Relaxed surfaces of FeOs3Nb4Sb4 (P-43m)

Miller indices refer to the conventional cell with roughly a = 6.1 Å. A slab's termination, or an adsorbate's site, needn't be the most stable one. Unless it was free, the lattice is the bulk crystal's, which may come from another functional.

A (111) slab (3 Fe, 12 Nb, 9 Os and 12 Sb atoms), relaxed in r2SCAN with the first 12 atoms held:
36
Lattice="8.6805 0 0 4.3402 7.5175 0 0 0 23.7511" pbc="T T F"
Nb 8.68 5.012 10.934
Nb 2.199 1.269 10.98
Nb 6.482 1.269 10.98
Nb 4.34 4.979 10.98
Fe 4.34 2.506 11.855
Os 8.68 2.506 11.855
Os 6.51 6.265 11.855
Os 10.851 6.265 11.855
Sb 4.34 0.072 12.715
Sb 2.233 3.723 12.715
Sb 6.448 3.723 12.715
Sb 0 0 12.817
Nb 0 0 7.535
Nb 6.568 3.792 7.551
Nb 10.793 3.792 7.551
Nb 8.68 7.451 7.551
Os 2.17 1.253 8.3
Os 6.511 1.253 8.3
Os 4.34 5.012 8.3
Fe 8.68 5.012 8.374
Sb 8.68 2.569 9.146
Sb 6.565 6.233 9.146
Sb 10.796 6.233 9.146
Sb 4.34 2.506 9.219
Nb 4.34 2.506 14.512
Nb 8.68 2.471 14.539
Nb 6.481 6.282 14.539
Nb 10.88 6.282 14.539
Fe 0 0 15.333
Os 4.34 0.013 15.365
Os 2.182 3.752 15.365
Os 6.499 3.752 15.365
Sb 2.102 1.213 16.17
Sb 6.579 1.213 16.17
Sb 8.68 5.012 16.197
Sb 4.34 5.091 16.17

A (100) slab (2 Fe, 8 Nb, 6 Os and 8 Sb atoms), relaxed in r2SCAN:
24
Lattice="6.138 0 0 0 6.138 0 0 0 27.056" pbc="T T F"
Os 3.069 0 7.759
Sb 1.322 1.682 8.805
Sb 4.816 4.456 8.805
Nb 4.573 1.35 9.087
Nb 1.565 4.788 9.087
Fe 0 0 10.493
Os 3.069 3.069 10.467
Nb 1.512 1.518 11.92
Nb 4.626 4.62 11.92
Sb 4.638 1.505 12.003
Sb 1.5 4.633 12.003
Os 3.069 0 13.535
Os 0 3.069 13.521
Sb 1.505 1.5 15.053
Nb 4.62 1.512 15.136
Nb 1.518 4.626 15.136
Sb 4.633 4.638 15.053
Fe 0 0 16.563
Os 3.069 3.069 16.589
Nb 1.35 1.565 17.969
Nb 4.788 4.573 17.969
Sb 4.456 1.322 18.251
Sb 1.682 4.816 18.251
Os 0 3.069 19.297

A (111) slab (6 Fe, 24 Nb, 18 Os and 24 Sb atoms), relaxed in r2SCAN with the first 32 atoms held:
72
Lattice="8.6805 0 0 0 15.035 0 0 0 25.4114" pbc="T T F"
Sb 0 2.433 10.831
Sb 2.233 6.301 10.831
Sb 6.448 6.301 10.831
Sb 4.34 9.951 10.831
Sb 2.107 13.818 10.831
Sb 6.573 13.818 10.831
Sb 4.34 2.506 10.934
Sb 0 10.023 10.934
Nb 0 0 12.594
Nb 4.34 0.033 12.641
Nb 2.199 3.742 12.641
Nb 6.482 3.742 12.641
Nb 4.34 7.518 12.594
Nb 0 7.55 12.641
Nb 2.142 11.26 12.641
Nb 6.539 11.26 12.641
Os 0 2.506 13.515
Fe 4.34 2.506 13.515
Os 2.17 6.265 13.515
Os 6.51 6.265 13.515
Fe 0 10.023 13.515
Os 4.34 10.023 13.515
Os 2.17 13.782 13.515
Os 6.51 13.782 13.515
Sb 2.233 1.289 14.375
Sb 6.448 1.289 14.375
Sb 4.34 4.939 14.375
Sb 2.107 8.807 14.375
Sb 6.573 8.807 14.375
Sb 0 12.457 14.375
Sb 0 5.012 14.478
Sb 4.34 12.529 14.478
Sb 0 0.001 7.54
Nb 2.093 1.209 9.174
Nb 6.588 1.209 9.174
Nb 0 5.004 9.202
Nb 4.34 5.069 9.222
Nb 2.224 8.739 9.222
Nb 6.457 8.739 9.222
Nb 4.34 12.536 9.194
Nb 0 12.62 9.173
Os 2.167 3.768 9.975
Os 6.513 3.768 9.975
Os 0 7.519 9.977
Fe 4.34 7.517 10.037
Os 2.177 11.272 9.975
Os 6.503 11.272 9.975
Os 4.34 15.023 9.972
Fe 0 0.001 10.117
Nb 0 2.542 16.194
Nb 4.34 2.577 16.188
Nb 2.142 6.255 16.181
Nb 6.538 6.255 16.181
Nb 0 9.955 16.189
Nb 4.34 10.042 16.19
Nb 2.192 13.762 16.2
Nb 6.489 13.762 16.2
Os 2.176 1.276 17.03
Os 6.505 1.276 17.03
Fe 0 5.007 16.974
Os 4.34 4.975 17.013
Os 2.115 8.776 17.017
Os 6.566 8.776 17.017
Os 0 12.499 17.035
Fe 4.34 12.531 16.977
Sb 2.269 11.316 17.847
Sb 6.412 11.316 17.847
Sb 4.34 14.966 17.802
Sb 2.073 3.829 17.863
Sb 6.608 3.829 17.863
Sb 0 7.362 17.901
Sb 0 15.033 17.854

A (110) slab (3 Fe, 12 Nb, 9 Os and 12 Sb atoms), relaxed in r2SCAN with the first 12 atoms held:
36
Lattice="6.138 0 0 0 8.6805 0 0 0 25.6932" pbc="T T F"
Sb 4.648 4.34 11.73
Nb 1.514 0 11.821
Os 3.069 2.17 11.793
Nb 1.514 4.34 11.764
Os 3.069 6.51 11.793
Sb 4.648 0 11.856
Fe 0 0 13.963
Sb 1.49 2.107 13.963
Nb 4.624 2.142 13.963
Os 0 4.34 13.963
Nb 4.624 6.539 13.963
Sb 1.49 6.573 13.963
Sb 4.745 0 7.195
Sb 4.765 4.34 7.315
Nb 1.55 0 7.555
Os 3.037 2.169 7.607
Nb 1.493 4.34 7.639
Os 3.037 6.512 7.607
Nb 4.567 2.201 9.55
Nb 4.567 6.48 9.55
Os 0.004 0 9.605
Fe 0.046 4.34 9.595
Sb 1.447 2.221 9.672
Sb 1.447 6.459 9.672
Sb 4.613 0 16.033
Sb 4.594 4.34 16.118
Nb 1.478 0 16.172
Os 3.093 2.163 16.158
Nb 1.459 4.34 16.229
Os 3.093 6.517 16.158
Os 6.125 0 18.146
Fe 6.11 4.34 18.089
Nb 4.664 2.236 18.194
Nb 4.664 6.444 18.194
Sb 1.611 2.247 18.485
Sb 1.611 6.434 18.485

A (221) slab (6 Fe, 24 Nb, 18 Os and 24 Sb atoms), relaxed in r2SCAN with the first 28 atoms held:
72
Lattice="8.6805 0 0 4.3402 13.0207 0 0 0 27.1232" pbc="T T F"
Sb 4.34 8.02 11.431
Nb 2.142 1.466 11.482
Nb 6.539 1.466 11.482
Sb 8.68 7.978 11.549
Os 4.34 2.893 11.987
Fe 8.68 2.893 11.987
Sb 2.107 4.298 12.484
Sb 6.573 4.298 12.484
Nb 4.34 10.841 12.465
Nb 8.68 10.822 12.518
Os 6.51 12.297 13.01
Os 10.851 12.297 13.01
Sb 8.68 0.786 13.477
Nb 6.539 7.253 13.528
Nb 10.822 7.253 13.528
Sb 4.34 0.744 13.595
Os 4.34 8.68 14.033
Fe 8.68 8.68 14.033
Nb 8.68 3.607 14.511
Sb 6.573 10.085 14.53
Sb 10.788 10.085 14.53
Nb 4.34 3.588 14.564
Os 2.17 5.064 15.056
Os 6.51 5.064 15.056
Sb 8.68 6.573 15.523
Nb 2.199 0.019 15.574
Nb 6.482 0.019 15.574
Sb 4.34 6.531 15.641
Nb 2.261 3.008 7.614
Nb 6.419 3.008 7.614
Fe 4.34 4.241 8.122
Os 8.68 4.303 8.084
Sb 2.253 5.938 8.252
Sb 6.427 5.938 8.252
Nb 4.34 12.232 8.545
Nb 8.68 12.292 8.504
Os 2.171 0.7 8.925
Os 6.51 0.7 8.925
Sb 4.34 2.144 9.44
Sb 8.68 2.132 9.493
Nb 6.456 8.688 9.461
Nb 10.905 8.688 9.461
Os 8.68 10.11 9.921
Fe 4.34 10.141 9.988
Nb 4.34 5.065 10.387
Nb 8.68 5.053 10.44
Sb 6.456 11.493 10.416
Sb 10.905 11.493 10.416
Os 6.51 6.556 10.958
Os 10.851 6.556 10.958
Fe 4.34 1.494 16.089
Os 8.68 1.465 16.07
Sb 2.221 2.842 16.508
Sb 6.459 2.842 16.508
Nb 4.34 9.411 16.63
Nb 8.68 9.417 16.614
Os 6.518 10.836 17.069
Os 10.843 10.836 17.069
Nb 2.196 5.739 17.645
Nb 6.485 5.739 17.645
Sb 8.68 12.376 17.675
Sb 4.34 12.323 17.759
Fe 4.34 7.165 18.077
Os 8.68 7.19 18.104
Nb 4.34 2.117 18.414
Nb 8.68 2.135 18.521
Sb 6.438 8.576 18.503
Sb 10.923 8.576 18.503
Os 2.174 3.582 18.996
Os 6.507 3.582 18.996
Sb 4.34 5.023 19.567
Sb 8.68 4.964 19.648

A (110) slab (6 Fe, 24 Nb, 18 Os and 24 Sb atoms), relaxed in r2SCAN:
72
Lattice="8.6805 0 0 0 12.276 0 0 0 27.926" pbc="T T F"
Sb 0 7.788 7.479
Sb 4.34 7.768 7.581
Nb 0 10.78 7.627
Os 2.179 9.322 7.665
Os 6.502 9.322 7.665
Nb 4.34 10.88 7.724
Sb 2.248 4.558 9.455
Sb 6.432 4.558 9.455
Os 0 0.032 9.648
Nb 2.228 1.519 9.649
Nb 6.453 1.519 9.649
Os 0 6.128 9.614
Fe 4.34 6.182 9.645
Nb 2.201 7.613 9.61
Nb 6.48 7.613 9.61
Fe 4.34 12.22 9.689
Sb 2.214 10.84 9.752
Sb 6.466 10.84 9.752
Os 2.175 3.014 11.725
Os 6.505 3.014 11.725
Nb 0 4.589 11.711
Nb 4.34 4.61 11.667
Sb 4.34 7.62 11.736
Sb 4.34 1.466 11.762
Sb 0 7.592 11.832
Sb 0 1.488 11.873
Os 2.157 9.182 11.859
Os 6.523 9.182 11.859
Nb 0 10.743 11.887
Nb 4.34 10.71 11.854
Sb 2.101 4.619 13.886
Sb 6.579 4.619 13.886
Fe 0 6.118 13.946
Os 4.34 6.103 13.931
Nb 2.138 1.475 13.963
Nb 6.542 1.475 13.963
Nb 2.138 7.613 13.963
Nb 6.542 7.613 13.963
Sb 2.101 10.757 14.04
Sb 6.579 10.757 14.04
Os 4.34 12.241 13.995
Fe 0 12.256 13.98
Nb 0 4.605 16.039
Sb 0 1.454 16.094
Os 2.157 3.044 16.067
Os 6.523 3.044 16.067
Nb 4.34 4.572 16.072
Sb 0 7.626 16.053
Sb 4.34 1.482 16.19
Sb 4.34 7.604 16.164
Os 2.175 9.152 16.201
Os 6.505 9.152 16.201
Nb 0 10.727 16.215
Nb 4.34 10.748 16.259
Sb 2.214 4.702 18.174
Sb 6.466 4.702 18.174
Fe 4.34 6.082 18.237
Fe 4.34 0.044 18.281
Nb 2.201 1.475 18.316
Nb 6.48 1.475 18.316
Os 0 6.171 18.278
Nb 2.228 7.657 18.277
Nb 6.453 7.657 18.277
Os 0 12.266 18.312
Sb 2.248 10.696 18.471
Sb 6.432 10.696 18.471
Nb 4.34 4.742 20.202
Sb 4.34 1.63 20.345
Os 2.179 3.184 20.261
Os 6.502 3.184 20.261
Nb 0 4.642 20.299
Sb 0 1.65 20.447
